Relaxed structures from a DFT study of these cases:
- C in place of one Ru atom in the top plane of the Ru(0001) surface
- C in place of one Ru atom 2.1 Å below the Ru(0001) surface
- C in place of one Ru atom 4.2 Å below the Ru(0001) surface

They can include metastable forms, forms that only their symmetry keeps from distorting, and reference structures, such as a clean host or a free molecule. Many lattices were held, and may come from another functional. Learned potentials proposed many of the starting structures, and made any amorphous part.

A slab (1 C and 53 Ru atoms), relaxed in rev-vdW-DF2 with the first 18 atoms held:
54
Lattice="8.127 0 0 -4.0635 7.0382 0 0 0 24.2" pbc="T T F"
Ru 0 1.564 5.5
Ru 2.709 1.564 5.5
Ru 5.418 1.564 5.5
Ru -1.355 3.91 5.5
Ru 1.354 3.91 5.5
Ru 4.064 3.91 5.5
Ru -2.709 6.256 5.5
Ru 0 6.256 5.5
Ru 2.709 6.256 5.5
Ru 1.355 0.782 7.637
Ru 4.064 0.782 7.637
Ru 6.772 0.782 7.637
Ru 0 3.128 7.637
Ru 2.709 3.128 7.637
Ru 5.418 3.128 7.637
Ru -1.355 5.474 7.637
Ru 1.355 5.474 7.637
Ru 4.064 5.474 7.637
Ru 5.418 1.565 9.748
Ru 0.001 1.562 9.762
Ru 2.707 1.562 9.762
Ru -1.354 3.911 9.756
Ru 1.354 3.91 9.758
Ru 4.063 3.911 9.756
Ru -2.709 6.257 9.769
Ru -0.003 6.258 9.757
Ru 2.711 6.258 9.757
Ru 1.354 0.783 11.932
Ru 4.066 0.79 11.909
Ru 6.769 0.79 11.908
Ru 0.004 3.13 11.902
Ru 2.704 3.13 11.902
Ru 5.418 3.122 11.923
Ru -1.348 5.474 11.92
Ru 1.354 5.483 11.929
Ru 4.056 5.474 11.92
Ru 5.418 1.581 14.036
Ru -0.001 1.576 14.065
Ru 2.709 1.576 14.064
Ru -1.375 3.9 14.071
Ru 1.354 3.911 14.053
Ru 4.083 3.9 14.071
Ru -2.709 6.287 14.058
Ru 0.003 6.276 14.061
Ru 2.706 6.276 14.061
C 5.418 4.348 15.585
Ru 1.354 0.804 16.143
Ru 4.075 0.795 16.099
Ru 6.761 0.795 16.099
Ru 0.089 3.132 16.125
Ru 2.621 3.132 16.124
Ru 1.354 5.459 16.094
Ru -1.247 5.551 16.181
Ru 3.955 5.551 16.18

A slab (1 C and 53 Ru atoms), relaxed in rev-vdW-DF2 with the first 18 atoms held:
54
Lattice="8.127 0 0 -4.0635 7.0382 0 0 0 24.2" pbc="T T F"
Ru 0 1.564 5.5
Ru 2.709 1.564 5.5
Ru 5.418 1.564 5.5
Ru -1.355 3.91 5.5
Ru 1.354 3.91 5.5
Ru 4.064 3.91 5.5
Ru -2.709 6.256 5.5
Ru 0 6.256 5.5
Ru 2.709 6.256 5.5
Ru 1.355 0.782 7.637
Ru 4.064 0.782 7.637
Ru 6.772 0.782 7.637
Ru 0 3.128 7.637
Ru 2.709 3.128 7.637
Ru 5.418 3.128 7.637
Ru -1.355 5.474 7.637
Ru 1.355 5.474 7.637
Ru 4.064 5.474 7.637
Ru -0.001 1.566 9.765
Ru 2.707 1.563 9.764
Ru 5.413 1.566 9.752
Ru -1.357 3.908 9.756
Ru 1.353 3.907 9.754
Ru 4.063 3.905 9.752
Ru -2.708 6.254 9.765
Ru -0.003 6.256 9.754
Ru 2.706 6.255 9.754
Ru 1.35 0.779 11.921
Ru 4.066 0.778 11.92
Ru 6.765 0.779 11.907
Ru -0.008 3.13 11.926
Ru 2.708 3.132 11.92
Ru 5.416 3.127 11.935
Ru -1.357 5.465 11.926
Ru 1.347 5.469 11.925
Ru 4.057 5.469 11.907
Ru -0.001 1.547 14.046
Ru 5.407 1.582 14.041
Ru 4.073 3.891 14.041
Ru 2.695 6.248 14.048
Ru -2.724 6.263 14.046
Ru 2.709 1.564 14.057
Ru -1.414 3.875 14.09
Ru 1.356 3.903 14.063
Ru -0.005 6.26 14.063
Ru 6.784 0.721 16.096
Ru 1.328 0.766 16.128
Ru 4.086 0.789 16.103
Ru 0.101 3.046 16.129
Ru 2.727 3.144 16.104
Ru 1.369 5.482 16.092
Ru 4.017 5.515 16.096
Ru -1.375 5.601 16.129
C -1.683 3.719 16.232

A slab (1 C and 53 Ru atoms), relaxed in rev-vdW-DF2 with the first 18 atoms held:
54
Lattice="8.127 0 0 -4.0635 7.0382 0 0 0 24.2" pbc="T T F"
Ru 0 1.564 5.5
Ru 2.709 1.564 5.5
Ru 5.418 1.564 5.5
Ru -1.355 3.91 5.5
Ru 1.354 3.91 5.5
Ru 4.064 3.91 5.5
Ru -2.709 6.256 5.5
Ru 0 6.256 5.5
Ru 2.709 6.256 5.5
Ru 1.355 0.782 7.637
Ru 4.064 0.782 7.637
Ru 6.772 0.782 7.637
Ru 0 3.128 7.637
Ru 2.709 3.128 7.637
Ru 5.418 3.128 7.637
Ru -1.355 5.474 7.637
Ru 1.355 5.474 7.637
Ru 4.064 5.474 7.637
Ru 4.065 3.909 9.745
Ru -0.001 1.565 9.76
Ru 2.708 1.561 9.772
Ru 5.42 1.56 9.756
Ru -1.35 3.91 9.756
Ru 1.351 3.91 9.758
Ru -2.706 6.259 9.772
Ru 0 6.256 9.752
Ru 2.707 6.259 9.758
Ru 1.352 0.784 11.928
Ru 4.07 0.787 11.918
Ru 6.766 0.782 11.925
Ru -0.003 3.133 11.925
Ru 2.715 3.131 11.895
Ru 5.417 3.129 11.908
Ru -1.355 5.466 11.918
Ru 1.357 5.473 11.932
Ru 4.064 5.467 11.894
Ru -0.005 1.567 14.049
Ru 2.709 1.568 14.059
Ru 5.412 1.602 14.057
Ru -1.39 3.896 14.056
Ru 1.36 3.913 14.057
Ru 4.107 3.885 14.069
Ru -2.712 6.254 14.058
Ru 0.002 6.256 14.051
Ru 2.709 6.25 14.057
Ru 4.041 0.74 16.096
Ru 6.682 0.733 16.146
Ru -0.003 3.231 16.146
Ru 2.737 3.18 16.083
Ru 4.033 5.424 16.083
Ru -1.329 5.514 16.096
Ru 1.353 5.476 16.107
Ru 1.401 0.755 16.176
C -0.036 1.585 17.15

A slab (1 C and 53 Ru atoms), relaxed in rev-vdW-DF2 with the first 18 atoms held:
54
Lattice="8.127 0 0 -4.0635 7.0382 0 0 0 24.2" pbc="T T F"
Ru 0 1.564 5.5
Ru 2.709 1.564 5.5
Ru 5.418 1.564 5.5
Ru -1.355 3.91 5.5
Ru 1.354 3.91 5.5
Ru 4.064 3.91 5.5
Ru -2.709 6.256 5.5
Ru 0 6.256 5.5
Ru 2.709 6.256 5.5
Ru 1.355 0.782 7.637
Ru 4.064 0.782 7.637
Ru 6.772 0.782 7.637
Ru 0 3.128 7.637
Ru 2.709 3.128 7.637
Ru 5.418 3.128 7.637
Ru -1.355 5.474 7.637
Ru 1.355 5.474 7.637
Ru 4.064 5.474 7.637
Ru -0.007 1.562 9.757
Ru 2.71 1.562 9.754
Ru 5.417 1.564 9.782
Ru -1.358 3.909 9.754
Ru 1.354 3.91 9.757
Ru 4.065 3.91 9.754
Ru -2.71 6.257 9.754
Ru -0.001 6.26 9.754
Ru 2.707 6.263 9.757
Ru 1.349 0.775 11.905
Ru 4.08 0.782 11.915
Ru 6.742 0.799 11.923
Ru -0.007 3.13 11.91
Ru 2.711 3.127 11.907
Ru 5.426 3.113 11.915
Ru -1.358 5.476 11.904
Ru 1.349 5.478 11.91
Ru 4.066 5.482 11.905
Ru 2.671 1.539 14.026
Ru -0.003 1.565 14.045
Ru -1.333 3.919 14.049
Ru 1.355 3.908 14.04
Ru 4.066 3.954 14.027
Ru 0.002 6.231 14.049
Ru 2.706 6.256 14.045
Ru -2.728 6.266 14.062
C 4.22 2.254 15.14
Ru 1.305 0.767 16.139
Ru 6.789 0.771 16.071
Ru 0.01 3.128 16.088
Ru -1.354 5.472 16.096
Ru 1.358 5.462 16.088
Ru 4.05 5.522 16.139
Ru 4.09 0.658 16.22
Ru 2.658 3.156 16.184
Ru 5.537 3.164 16.22

A slab (1 C and 53 Ru atoms), relaxed in rev-vdW-DF2 with the first 18 atoms held:
54
Lattice="8.127 0 0 -4.0635 7.0382 0 0 0 24.2" pbc="T T F"
Ru 0 1.564 5.5
Ru 2.709 1.564 5.5
Ru 5.418 1.564 5.5
Ru -1.355 3.91 5.5
Ru 1.354 3.91 5.5
Ru 4.064 3.91 5.5
Ru -2.709 6.256 5.5
Ru 0 6.256 5.5
Ru 2.709 6.256 5.5
Ru 1.355 0.782 7.637
Ru 4.064 0.782 7.637
Ru 6.772 0.782 7.637
Ru 0 3.128 7.637
Ru 2.709 3.128 7.637
Ru 5.418 3.128 7.637
Ru -1.355 5.474 7.637
Ru 1.355 5.474 7.637
Ru 4.064 5.474 7.637
Ru 0.005 1.57 9.764
Ru 2.709 1.573 9.753
Ru 5.413 1.571 9.763
Ru -1.354 3.918 9.755
Ru 1.325 3.89 9.773
Ru 4.093 3.89 9.773
Ru -2.683 6.281 9.758
Ru -0.026 6.281 9.758
Ru 2.709 6.279 9.772
C 2.709 4.498 11.078
Ru 1.357 0.821 11.939
Ru 4.061 0.821 11.939
Ru 6.772 0.829 11.944
Ru -0.052 3.133 11.945
Ru 5.471 3.133 11.945
Ru -1.354 5.501 11.942
Ru 1.275 5.532 11.969
Ru 4.143 5.532 11.969
Ru 0.008 1.602 14.073
Ru 5.411 1.602 14.073
Ru 2.71 1.651 14.069
Ru 1.373 3.92 14.082
Ru 4.047 3.921 14.082
Ru -1.354 3.952 14.09
Ru -2.691 6.304 14.092
Ru -0.016 6.304 14.092
Ru 2.71 6.287 14.092
Ru 1.368 0.832 16.13
Ru 4.052 0.832 16.13
Ru 6.774 0.82 16.127
Ru 0.011 3.174 16.127
Ru 2.71 3.173 16.141
Ru 5.409 3.175 16.127
Ru -1.353 5.512 16.145
Ru 1.353 5.505 16.127
Ru 4.068 5.506 16.127

A slab (1 C and 53 Ru atoms), relaxed in rev-vdW-DF2 with the first 18 atoms held:
54
Lattice="8.127 0 0 -4.0635 7.0382 0 0 0 24.2" pbc="T T F"
Ru 0 1.564 5.5
Ru 2.709 1.564 5.5
Ru 5.418 1.564 5.5
Ru -1.355 3.91 5.5
Ru 1.354 3.91 5.5
Ru 4.064 3.91 5.5
Ru -2.709 6.256 5.5
Ru 0 6.256 5.5
Ru 2.709 6.256 5.5
Ru 1.355 0.782 7.637
Ru 4.064 0.782 7.637
Ru 6.772 0.782 7.637
Ru 0 3.128 7.637
Ru 2.709 3.128 7.637
Ru 5.418 3.128 7.637
Ru -1.355 5.474 7.637
Ru 1.355 5.474 7.637
Ru 4.064 5.474 7.637
Ru 0.007 1.565 9.749
Ru 5.411 1.565 9.749
Ru -1.355 3.907 9.741
Ru 1.365 3.89 9.748
Ru 4.053 3.89 9.748
Ru 2.709 6.245 9.738
Ru -2.698 6.26 9.747
Ru -0.012 6.26 9.747
Ru 2.709 1.597 9.76
Ru 1.36 0.793 11.92
Ru 4.058 0.792 11.921
Ru 6.772 0.79 11.906
Ru -0.056 3.099 11.911
Ru 5.474 3.099 11.911
Ru -1.355 5.459 11.923
Ru 1.272 5.493 11.893
Ru 4.145 5.493 11.893
C 2.708 4.407 12.709
Ru -0.001 1.543 14.055
Ru 5.418 1.543 14.056
Ru 2.708 1.554 14.079
Ru -1.355 3.891 14.081
Ru 1.33 3.851 14.061
Ru 4.086 3.851 14.061
Ru -2.689 6.25 14.073
Ru -0.022 6.25 14.073
Ru 2.708 6.26 14.054
Ru 6.772 0.735 16.127
Ru 1.358 0.757 16.124
Ru 4.058 0.756 16.124
Ru 2.708 3.084 16.132
Ru 1.34 5.447 16.114
Ru 4.077 5.447 16.114
Ru -1.356 5.458 16.126
Ru -0.013 3.092 16.151
Ru 5.429 3.091 16.151
